Relaxed structures: Fm-3m BaTe(100) on I4/mmm Ba4As2O(001)

5 cells of BaTe(100) on 5 of Ba4As2O(001), with [03-1] along [2-10]; the film is strained by +3.5% and +3.5% in the plane and −0.8% along its normal. The learned potential PET-MAD placed the film on the substrate, for up to three pairs of terminations. DFT then relaxed up to 6 Å on each side of the interface, with the rest of the substrate held and the rest of the film rigid, and the same atoms of each slab alone.

The interface (30 As, 90 Ba, 15 O and 30 Te atoms), relaxed in r2SCAN+rVV10:
165
Lattice="5.1361 10.2722 0 -10.2722 5.1361 0 0 0 57.6" pbc="T T F"
Ba 0.001 0.014 6.791
Ba -5.135 5.15 6.791
Ba 0.001 5.15 6.791
Ba -5.135 10.286 6.791
Ba 0.001 10.286 6.791
As -2.571 2.566 7.523
As -7.707 7.702 7.523
As -2.571 7.702 7.523
As 2.565 7.702 7.523
As -2.571 12.838 7.523
O 0.003 0.004 9.355
O -5.133 5.14 9.355
O 0.003 5.14 9.355
O -5.133 10.276 9.355
O 0.003 10.276 9.355
Ba -5.139 2.574 9.77
Ba -0.003 2.574 9.77
Ba -7.707 5.139 9.767
Ba -2.571 5.139 9.767
Ba 2.565 5.139 9.767
Ba -5.139 7.71 9.77
Ba -0.003 7.71 9.77
Ba -2.571 10.275 9.767
Ba 2.565 10.275 9.767
Ba -5.139 12.846 9.77
As -2.568 2.568 12.261
As -7.704 7.704 12.261
As -2.568 7.704 12.261
As 2.568 7.704 12.261
As -2.568 12.84 12.261
Ba 0 0 12.939
Ba -5.136 5.136 12.939
Ba 0 5.136 12.939
Ba -5.136 10.272 12.939
Ba 0 10.272 12.939
Ba -2.568 2.568 15.521
Ba -7.704 7.704 15.521
Ba -2.568 7.704 15.521
Ba 2.568 7.704 15.521
Ba -2.568 12.84 15.521
As 0 0 16.199
As -5.136 5.136 16.199
As 0 5.136 16.199
As -5.136 10.272 16.199
As 0 10.272 16.199
Ba -5.136 2.568 18.54
O -2.568 2.568 18.54
Ba 0 2.568 18.54
Ba -7.704 5.136 18.54
Ba -2.568 5.136 18.54
Ba 2.568 5.136 18.54
O -7.704 7.704 18.54
Ba -5.136 7.704 18.54
O -2.568 7.704 18.54
Ba 0 7.704 18.54
O 2.568 7.704 18.54
Ba -2.568 10.272 18.54
Ba 2.568 10.272 18.54
Ba -5.136 12.84 18.54
O -2.568 12.84 18.54
As 0 0 20.882
As -5.136 5.136 20.882
As 0 5.136 20.882
As -5.136 10.272 20.882
As 0 10.272 20.882
Ba -2.568 2.568 21.56
Ba -7.704 7.704 21.56
Ba -2.568 7.704 21.56
Ba 2.568 7.704 21.56
Ba -2.568 12.84 21.56
Ba 0 0 24.142
Ba -5.136 5.136 24.142
Ba 0 5.136 24.142
Ba -5.136 10.272 24.142
Ba 0 10.272 24.142
As -2.568 2.568 24.82
As -7.704 7.704 24.82
As -2.568 7.704 24.82
As 2.568 7.704 24.82
As -2.568 12.84 24.82
Ba -0.054 7.636 27.21
Ba -7.655 10.236 27.212
Ba 2.506 10.288 27.151
Ba -5.089 12.885 27.187
Ba 0.011 2.552 27.267
Ba -2.565 5.134 27.313
Ba -5.129 7.728 27.273
Ba -2.541 10.264 27.256
Ba -7.735 5.127 27.397
Ba 0.024 12.823 27.438
O -5.162 5.135 27.452
O 0.069 5.109 27.537
O -5.112 10.368 27.55
O 0.019 10.188 27.631
O 5.018 10.262 27.658
As -7.657 7.682 29.516
As -2.64 7.704 29.464
As -2.51 2.712 29.622
As -2.478 12.798 29.632
As 2.525 7.666 29.653
Ba 0.28 5.019 30.183
Ba -5.17 5.238 30.166
Ba -0.035 9.878 30.231
Ba 4.666 10.279 30.224
Ba -5.048 10.588 30.171
Ba 2.238 7.554 33.324
Ba -2.004 4.167 33.356
Te -1.266 8.272 33.401
Te 2.859 10.991 33.409
Ba -1.142 11.869 33.391
Te 1.591 4.032 33.461
Ba -4.829 8.495 33.532
Te -4.576 12.12 33.462
Te -5.445 5.03 33.596
Ba -8.917 5.662 33.579
Ba -1.33 8.075 36.85
Ba 1.678 4.017 36.901
Te -1.914 4.445 36.86
Te -9.055 5.519 36.93
Te 2.22 7.557 36.913
Te -4.965 8.568 36.913
Ba 2.703 11.113 36.872
Te -0.897 11.704 36.87
Ba -4.5 12.18 36.911
Ba -5.455 4.976 36.996
Te 1.7 3.964 40.39
Ba -1.895 4.478 40.39
Te -5.491 4.992 40.39
Ba -9.086 5.505 40.39
Ba 2.213 7.56 40.39
Te -1.382 8.073 40.39
Ba -4.977 8.587 40.39
Te 2.727 11.155 40.39
Ba -0.868 11.669 40.39
Te -4.463 12.182 40.39
Ba 1.7 3.964 43.871
Te -1.895 4.478 43.871
Ba -5.491 4.992 43.871
Te -9.086 5.505 43.871
Te 2.213 7.56 43.871
Ba -1.382 8.073 43.871
Te -4.977 8.587 43.871
Ba 2.727 11.155 43.871
Te -0.868 11.669 43.871
Ba -4.463 12.182 43.871
Te 1.7 3.964 47.346
Te -5.49 4.992 47.346
Te -1.381 8.073 47.346
Te 2.728 11.155 47.346
Te -4.463 12.182 47.346
Ba -1.889 4.481 47.368
Ba -9.079 5.508 47.368
Ba 2.22 7.563 47.368
Ba -4.97 8.59 47.368
Ba -0.861 11.672 47.368
Ba 1.705 3.963 50.731
Ba -5.485 4.99 50.731
Ba -1.377 8.072 50.731
Ba 2.732 11.153 50.731
Ba -4.458 12.181 50.731
Te -1.889 4.478 50.814
Te -9.08 5.505 50.814
Te 2.22 7.559 50.814
Te -4.971 8.586 50.814
Te -0.862 11.668 50.814

The strained slab of Fm-3m BaTe(100) alone (30 Ba and 30 Te atoms), relaxed in r2SCAN+rVV10:
60
Lattice="5.1361 10.2722 0 -10.2722 5.1361 0 0 0 30.72" pbc="T T F"
Te 1.7 3.959 6.674
Te -5.488 4.986 6.676
Te -1.379 8.07 6.674
Te 2.73 11.151 6.674
Te -4.46 12.178 6.673
Ba -1.892 4.467 6.763
Ba -9.081 5.498 6.76
Ba 2.215 7.555 6.758
Ba -4.977 8.581 6.759
Ba -0.868 11.659 6.76
Ba 1.699 3.958 10.124
Te -1.897 4.474 10.145
Ba -5.493 4.987 10.125
Te -9.09 5.502 10.146
Te 2.213 7.556 10.145
Ba -1.384 8.066 10.124
Te -4.979 8.582 10.146
Ba 2.722 11.15 10.124
Te -0.873 11.666 10.146
Ba -4.465 12.176 10.123
Te 1.695 3.963 13.624
Ba -1.9 4.476 13.624
Te -5.495 4.99 13.624
Ba -9.091 5.503 13.624
Ba 2.209 7.558 13.624
Te -1.386 8.072 13.624
Ba -4.982 8.585 13.624
Te 2.722 11.153 13.624
Ba -0.873 11.667 13.624
Te -4.468 12.18 13.624
Ba 1.695 3.963 17.105
Te -1.9 4.476 17.105
Ba -5.495 4.99 17.105
Te -9.091 5.503 17.105
Te 2.209 7.558 17.105
Ba -1.386 8.072 17.105
Te -4.982 8.585 17.105
Ba 2.722 11.153 17.105
Te -0.873 11.667 17.105
Ba -4.468 12.18 17.105
Te 1.696 3.962 20.579
Ba -1.893 4.479 20.601
Te -5.495 4.99 20.579
Ba -9.084 5.506 20.601
Ba 2.215 7.561 20.601
Te -1.386 8.071 20.579
Ba -4.975 8.588 20.601
Te 2.723 11.153 20.579
Ba -0.866 11.67 20.601
Te -4.468 12.18 20.579
Ba 1.7 3.961 23.965
Te -1.894 4.476 24.047
Ba -5.49 4.988 23.965
Te -9.085 5.503 24.047
Te 2.215 7.557 24.047
Ba -1.381 8.07 23.965
Te -4.976 8.585 24.047
Ba 2.728 11.152 23.965
Te -0.867 11.666 24.047
Ba -4.463 12.179 23.965
